Relaxed structures from a DFT study of CF2C(O)O adsorbed on Rh(211)

They can include metastable forms and reference structures, such as a clean host or a free molecule. Learned potentials proposed many of the starting structures, and made any amorphous part.

A slab (C2F2O2Rh72), relaxed in rev-vdW-DF2 with the first 36 atoms held:
78
Lattice="10.4379 0 0 -2.0876 10.227 0 0 0 25" pbc="T T F"
Rh 9.394 0.852 6
Rh 7.307 2.557 6
Rh 5.219 4.261 6
Rh 3.131 5.966 6
Rh 1.044 7.67 6
Rh -1.044 9.375 6
Rh 3.479 0 6.778
Rh 1.392 1.704 6.778
Rh -0.696 3.409 6.778
Rh 7.654 5.114 6.778
Rh 5.567 6.818 6.778
Rh 3.479 8.523 6.778
Rh 5.915 0.852 7.556
Rh 3.827 2.557 7.556
Rh 1.74 4.261 7.556
Rh -0.348 5.966 7.556
Rh 8.002 7.67 7.556
Rh 5.915 9.375 7.556
Rh 0 0 8.334
Rh 8.35 1.704 8.334
Rh 6.263 3.409 8.334
Rh 4.175 5.114 8.334
Rh 2.088 6.818 8.334
Rh 0 8.523 8.334
Rh 2.436 0.852 9.112
Rh 0.348 2.557 9.112
Rh 8.698 4.261 9.112
Rh 6.611 5.966 9.112
Rh 4.523 7.67 9.112
Rh 2.436 9.375 9.112
Rh 6.959 0 9.89
Rh 4.871 1.704 9.89
Rh 2.783 3.409 9.89
Rh 0.696 5.114 9.89
Rh -1.392 6.818 9.89
Rh 6.959 8.523 9.89
Rh 9.385 0.841 10.642
Rh 7.291 2.544 10.648
Rh -1.053 9.357 10.648
Rh 5.203 4.251 10.653
Rh 3.124 5.957 10.655
Rh 1.037 7.653 10.653
Rh 1.367 1.686 11.413
Rh 9.729 3.381 11.413
Rh 7.637 5.089 11.4
Rh 5.546 6.798 11.4
Rh 3.464 8.498 11.4
Rh 1.372 10.205 11.4
Rh 5.915 0.844 12.184
Rh 3.821 2.559 12.173
Rh 1.725 4.243 12.187
Rh -0.344 5.96 12.173
Rh 7.994 7.669 12.185
Rh 5.916 9.377 12.18
Rh 8.341 1.712 12.972
Rh 6.257 3.412 13.027
Rh 4.172 5.115 13.043
Rh 2.09 6.815 13.043
Rh 0.004 8.518 13.027
Rh -2.078 10.219 12.971
Rh 2.434 0.842 13.689
Rh 8.689 4.257 13.689
Rh 6.608 5.968 13.696
Rh 4.532 7.682 13.705
Rh 2.438 9.373 13.696
Rh 0.308 2.507 13.878
Rh 4.83 1.677 14.407
Rh 2.764 3.371 14.42
Rh 0.662 5.087 14.42
Rh 9.027 6.772 14.408
Rh 6.957 8.483 14.463
Rh 4.832 10.218 14.463
O 8.108 1.069 15.811
O 7.773 9.862 15.814
C 9.351 0.801 15.856
C -0.111 1.993 15.85
F 1.038 1.661 16.532
F 9.775 3.053 16.534

A slab (C2F2O2Rh72), relaxed in rev-vdW-DF2 with the first 36 atoms held:
78
Lattice="10.4379 0 0 -2.0876 10.227 0 0 0 25" pbc="T T F"
Rh 9.394 0.852 6
Rh 7.307 2.557 6
Rh 5.219 4.261 6
Rh 3.131 5.966 6
Rh 1.044 7.67 6
Rh -1.044 9.375 6
Rh 3.479 0 6.778
Rh 1.392 1.704 6.778
Rh -0.696 3.409 6.778
Rh 7.654 5.114 6.778
Rh 5.567 6.818 6.778
Rh 3.479 8.523 6.778
Rh 5.915 0.852 7.556
Rh 3.827 2.557 7.556
Rh 1.74 4.261 7.556
Rh -0.348 5.966 7.556
Rh 8.002 7.67 7.556
Rh 5.915 9.375 7.556
Rh 0 0 8.334
Rh 8.35 1.704 8.334
Rh 6.263 3.409 8.334
Rh 4.175 5.114 8.334
Rh 2.088 6.818 8.334
Rh 0 8.523 8.334
Rh 2.436 0.852 9.112
Rh 0.348 2.557 9.112
Rh 8.698 4.261 9.112
Rh 6.611 5.966 9.112
Rh 4.523 7.67 9.112
Rh 2.436 9.375 9.112
Rh 6.959 0 9.89
Rh 4.871 1.704 9.89
Rh 2.783 3.409 9.89
Rh 0.696 5.114 9.89
Rh -1.392 6.818 9.89
Rh 6.959 8.523 9.89
Rh 9.384 0.839 10.641
Rh 7.294 2.548 10.643
Rh -1.05 9.355 10.639
Rh 5.203 4.25 10.652
Rh 3.121 5.953 10.658
Rh 1.038 7.652 10.652
Rh 1.365 1.684 11.417
Rh 9.728 3.382 11.412
Rh 7.634 5.094 11.398
Rh 5.546 6.796 11.397
Rh 3.462 8.499 11.403
Rh 1.373 10.204 11.396
Rh 5.911 0.855 12.176
Rh 3.825 2.558 12.179
Rh 1.72 4.238 12.194
Rh -0.349 5.96 12.175
Rh 7.995 7.673 12.192
Rh 5.917 9.374 12.177
Rh 8.325 1.7 12.976
Rh 6.256 3.416 13.022
Rh 4.174 5.115 13.041
Rh 2.09 6.815 13.041
Rh 0.009 8.517 13.027
Rh -2.072 10.208 12.961
Rh 2.446 0.84 13.692
Rh 8.681 4.257 13.688
Rh 6.609 5.979 13.7
Rh 4.532 7.666 13.706
Rh 2.43 9.367 13.701
Rh 0.309 2.503 13.785
Rh 4.837 1.679 14.418
Rh 2.757 3.374 14.418
Rh 0.666 5.083 14.417
Rh 9.035 6.766 14.412
Rh 6.934 0.007 14.466
Rh 6.965 8.519 14.464
O 9.92 1.858 15.688
C 9.3 0.778 15.896
O 7.733 9.828 15.874
C 7.786 0.828 16.148
F 7.352 2.082 16.455
F 7.421 0.012 17.188

A slab (C2F2O2Rh72), relaxed in rev-vdW-DF2 with the first 36 atoms held:
78
Lattice="10.4379 0 0 -2.0876 10.227 0 0 0 25" pbc="T T F"
Rh 9.394 0.852 6
Rh 7.307 2.557 6
Rh 5.219 4.261 6
Rh 3.131 5.966 6
Rh 1.044 7.67 6
Rh -1.044 9.375 6
Rh 3.479 0 6.778
Rh 1.392 1.704 6.778
Rh -0.696 3.409 6.778
Rh 7.654 5.114 6.778
Rh 5.567 6.818 6.778
Rh 3.479 8.523 6.778
Rh 5.915 0.852 7.556
Rh 3.827 2.557 7.556
Rh 1.74 4.261 7.556
Rh -0.348 5.966 7.556
Rh 8.002 7.67 7.556
Rh 5.915 9.375 7.556
Rh 0 0 8.334
Rh 8.35 1.704 8.334
Rh 6.263 3.409 8.334
Rh 4.175 5.114 8.334
Rh 2.088 6.818 8.334
Rh 0 8.523 8.334
Rh 2.436 0.852 9.112
Rh 0.348 2.557 9.112
Rh 8.698 4.261 9.112
Rh 6.611 5.966 9.112
Rh 4.523 7.67 9.112
Rh 2.436 9.375 9.112
Rh 6.959 0 9.89
Rh 4.871 1.704 9.89
Rh 2.783 3.409 9.89
Rh 0.696 5.114 9.89
Rh -1.392 6.818 9.89
Rh 6.959 8.523 9.89
Rh 9.38 0.839 10.655
Rh 7.295 2.547 10.657
Rh 5.212 4.253 10.655
Rh 3.124 5.952 10.657
Rh 1.034 7.653 10.655
Rh -1.051 9.366 10.653
Rh 1.373 1.681 11.392
Rh 9.718 3.394 11.396
Rh 7.628 5.1 11.415
Rh 5.559 6.789 11.415
Rh 3.469 8.496 11.396
Rh 1.372 10.204 11.392
Rh 5.916 0.847 12.176
Rh 3.827 2.556 12.176
Rh 1.734 4.262 12.176
Rh -0.366 5.972 12.194
Rh 7.996 7.663 12.202
Rh 5.925 9.358 12.194
Rh 8.354 1.704 13.036
Rh 6.26 3.407 13.031
Rh 4.174 5.111 13.031
Rh 2.086 6.821 13.036
Rh -0.008 8.518 13.031
Rh 8.348 10.218 13.031
Rh 2.425 0.84 13.689
Rh 0.347 2.536 13.688
Rh 8.705 4.233 13.684
Rh 4.494 7.671 13.684
Rh 2.415 9.369 13.688
Rh 6.586 5.935 13.843
Rh 4.831 1.661 14.415
Rh 2.749 3.361 14.415
Rh 0.694 5.051 14.409
Rh 4.81 10.213 14.409
Rh -1.338 6.779 14.454
Rh 6.91 8.568 14.454
C 6.348 5.642 15.877
F 6.769 4.423 16.32
F 5.07 5.808 16.322
C 7.276 6.78 16.295
O 8.529 6.517 16.421
O 6.766 7.955 16.421
